Relaxed surfaces of In2Ge2O7 (C2/m)

Miller indices refer to the conventional cell with roughly a = 6.7 Å, b = 8.8 Å, c = 4.9 Å, beta = 102.5°. A slab's termination, or an adsorbate's site, needn't be the most stable one. Unless it was free, the lattice is the bulk crystal's, which may come from another functional.

A (110) slab (4 Ge, 4 In and 14 O atoms), relaxed in r2SCAN+rVV10:
22
Lattice="4.9303 0 0 0.7131 5.4734 0 0 0 23.8734" pbc="T T F"
O 2.257 1.953 7.057
O 4.743 4.92 7.36
In 0.822 3.199 7.87
Ge 3.202 0.836 8.04
O 4.377 1.894 8.876
O 2.014 0.29 9.216
O 1.494 3.339 9.848
Ge 2.425 4.662 10.527
In 4.959 2.135 10.935
O 3.858 4.006 11.257
O 0.768 0.216 11.592
O 3.449 1.353 12.281
O 1.072 3.038 12.616
In 4.901 4.908 12.939
Ge 2.505 2.381 13.347
O 3.436 3.704 14.026
O 2.203 1.28 14.657
O 5.484 5.149 14.997
Ge 1.015 0.734 15.834
In 4.108 3.844 16.003
O 5.118 2.123 16.513
O 2.674 5.09 16.817

A (111) slab (8 Ge, 8 In and 28 O atoms), relaxed in r2SCAN+rVV10:
44
Lattice="5.5196 0 0 0.8276 7.818 0 0 0 26.5568" pbc="T T F"
O 4.014 1.179 7.275
O 3.83 4.747 7.636
O 1.389 6.358 7.653
In 4.966 3.05 7.977
Ge 5.858 7.698 8.083
O 1.402 3.526 8.271
Ge 2.321 5.013 8.467
O 0.534 1.12 8.761
In 2.507 1.231 9.006
O 4.54 7.235 9.131
O 3.758 2.726 9.692
O 2.507 5.384 10.206
O 2.247 0.553 11.057
In 4.219 6.516 11.058
O 5.185 4.594 11.239
Ge 4.282 3.087 11.31
O 5.506 1.992 11.777
O 6.081 6.961 11.972
Ge 0.834 0.5 12.095
In 1.544 4.903 12.141
O 2.956 3.22 12.421
O 2.98 6.352 12.793
O 1.266 0.901 13.764
O 1.29 4.032 14.136
In 2.702 2.35 14.416
Ge 3.411 6.753 14.462
O 3.685 0.292 14.584
O 4.26 5.261 14.78
Ge 5.484 4.166 15.247
O 4.58 2.659 15.317
In 5.546 0.737 15.499
O 1.999 6.7 15.5
O 1.739 1.869 16.351
O 0.487 4.527 16.864
O 5.225 0.018 17.426
In 1.739 6.022 17.551
O 3.712 6.132 17.795
Ge 1.925 2.24 18.09
O 2.843 3.727 18.286
Ge 4.735 7.373 18.474
In 4.799 4.203 18.58
O 2.856 0.895 18.903
O 0.416 2.506 18.921
O 5.751 6.074 19.282

A (20-1) slab (16 Ge, 16 In and 56 O atoms), relaxed in r2SCAN+rVV10 with the first 34 atoms held:
88
Lattice="6.9096 0 0 -2.6607 13.5606 0 0 0 26.421" pbc="T T F"
O 4.778 1.754 11.428
O 3.448 8.534 11.428
Ge 3.429 2.864 11.515
Ge 2.098 9.645 11.515
In -0.03 2.228 11.7
In 3.388 6.381 11.7
In -1.36 9.008 11.7
In 2.057 13.161 11.7
Ge -0.071 5.744 11.885
Ge -1.402 12.524 11.885
O 6.819 0.074 11.973
O 5.489 6.855 11.973
O -0.426 4.145 12.511
O 1.43 6.4 12.511
O -1.757 10.926 12.511
O 0.099 13.181 12.511
O 3.183 3.066 13.21
O 1.853 9.846 13.21
O -0.117 1.987 13.91
O 3.607 6.512 13.91
O -1.447 8.767 13.91
O 2.277 13.292 13.91
O -0.452 6.058 14.448
O -1.783 12.838 14.448
Ge 6.438 0.388 14.536
Ge 5.108 7.168 14.536
In -0.513 3.905 14.721
In 1.649 6.532 14.721
In -1.843 10.685 14.721
In 0.318 13.312 14.721
Ge 2.938 3.268 14.906
Ge 1.608 10.048 14.906
O 1.588 4.379 14.993
O 0.258 11.159 14.993
O 5.454 0.18 7.359
O 1.943 0.175 7.946
O 5.698 4.876 7.954
O 0.656 7.062 7.978
O 4.457 11.298 8.058
O 1.719 4.27 8.192
O 0.43 11.03 8.153
In 2.501 11.844 8.437
Ge 0.338 5.435 8.515
Ge -1.005 12.13 8.522
O 3.804 2.475 8.637
O 2.519 9.349 8.631
Ge 5.107 1.223 8.689
In 1.652 2.043 8.701
In 3.826 4.613 8.709
In 0.406 8.961 8.69
Ge 3.702 8.338 9.304
O -0.35 2.021 9.406
O 3.421 6.645 9.487
O -1.578 8.832 9.519
O 1.81 13.434 9.679
O 0.417 5.356 10.272
O -0.925 12.053 10.283
O 2.489 11.182 10.832
O 1.915 2.275 10.857
O 3.779 4.461 10.871
O 0.641 8.913 10.872
O 4.396 3.999 15.549
O 2.548 1.73 15.589
O 1.258 8.451 15.55
O 3.121 10.638 15.564
O 5.961 0.86 16.138
O 4.62 7.557 16.149
O 0.566 13.039 16.742
O -0.295 4.081 16.902
O 1.615 6.268 16.934
O -1.523 10.891 17.015
Ge 1.334 4.574 17.116
In 4.631 3.951 17.731
In 1.21 8.299 17.712
In 3.384 10.87 17.72
Ge -0.07 11.69 17.732
O 2.517 3.563 17.79
O 1.233 10.438 17.784
Ge 6.042 0.782 17.899
Ge 4.699 7.477 17.906
In 2.536 1.069 17.984
O 3.318 8.642 18.229
O 4.607 1.883 18.268
O 0.579 1.615 18.363
O 4.38 5.851 18.443
O -0.661 8.036 18.467
O 3.093 12.738 18.475
O -0.418 12.733 19.062

A (132) slab (12 Ge, 12 In and 42 O atoms), relaxed in r2SCAN+rVV10 with the first 22 atoms held:
66
Lattice="7.8617 0 0 3.1604 10.4884 0 0 0 23.4988" pbc="T T F"
O 0.962 0.427 10.606
O 3.072 7.415 10.602
O 1.248 3.133 10.66
Ge 7.295 1.263 10.803
In 2.821 1.639 10.752
O 6.092 0.03 10.891
In 4.662 8.91 11.031
Ge 8.049 9.286 10.979
O 6.235 7.416 11.123
O 4.411 3.134 11.181
O 6.521 10.122 11.177
O 7.193 2.141 12.318
O 8.243 5.641 12.322
O 8.529 8.347 12.376
Ge 6.714 6.477 12.519
In 2.24 6.853 12.468
O 5.511 5.244 12.607
In 8.783 3.636 12.747
Ge 4.308 4.012 12.695
O 2.493 2.141 12.839
O 2.78 4.848 12.893
O 3.83 8.348 12.897
O 3.376 0.33 6.813
O 3.976 10.16 6.932
O 5.65 2.635 7.088
O 6.763 8.13 7.098
Ge 5.505 9.483 7.423
Ge 4.624 1.293 7.537
In 7.662 1.432 7.501
O 5.969 0.104 7.603
O 2.61 7.455 7.626
In 8.813 8.585 7.599
O 1.042 3.037 7.743
O 4.601 5.716 8.856
O 3.878 1.995 8.96
Ge 3.038 6.546 9.05
In 6.42 6.92 9.041
O 5.154 8.694 8.968
In 5.262 3.673 9.226
Ge 8.615 3.985 9.177
O 7.057 4.879 9.219
O 1.832 5.344 9.293
O 6.889 2.202 9.406
O 8.139 8.26 9.539
O 6.624 7.503 13.96
O 4.714 3.072 14.093
O 5.07 10.42 14.206
O 4.546 0.396 14.28
Ge 2.988 1.29 14.322
In 6.342 1.602 14.273
Ge 3.864 9.217 14.449
O 7.725 3.279 14.539
O 9.61 7.069 14.531
In 8.343 8.843 14.457
O 10.163 10.047 14.643
O 2.699 2.238 15.756
O 5.634 5.171 15.896
In 5.951 7.178 15.9
O 4.292 8.308 15.873
In 3.941 3.842 15.997
Ge 6.979 3.982 15.962
Ge 9.259 6.28 16.076
O 5.954 2.64 16.411
O 8.001 7.633 16.401
O 2.926 5.603 16.567
O 8.227 4.944 16.686
